Relaxed structures: CaSc2Si2

In CaSc2Si2, every Si atom was replaced by Ge or Sn. Each began in the structure of CaSc2Si2, and the atoms and the lattice relaxed within its symmetry.

CaSc2Ge2 (P4mm), held on the lattice of CaSc2Si2, relaxed in PBEsol (GPAW):
{"group": "P4mm", "cell": {"a": 4.786, "c": 6.326}, "sites": [["Ca", "1b", 0.5, 0.5, 0.448], ["Ge", "1a", 0, 0, 0.2724], ["Ge", "1b", 0.5, 0.5, 0.8959], ["Sc", "2c", 0, 0.5, 0.0497]]}
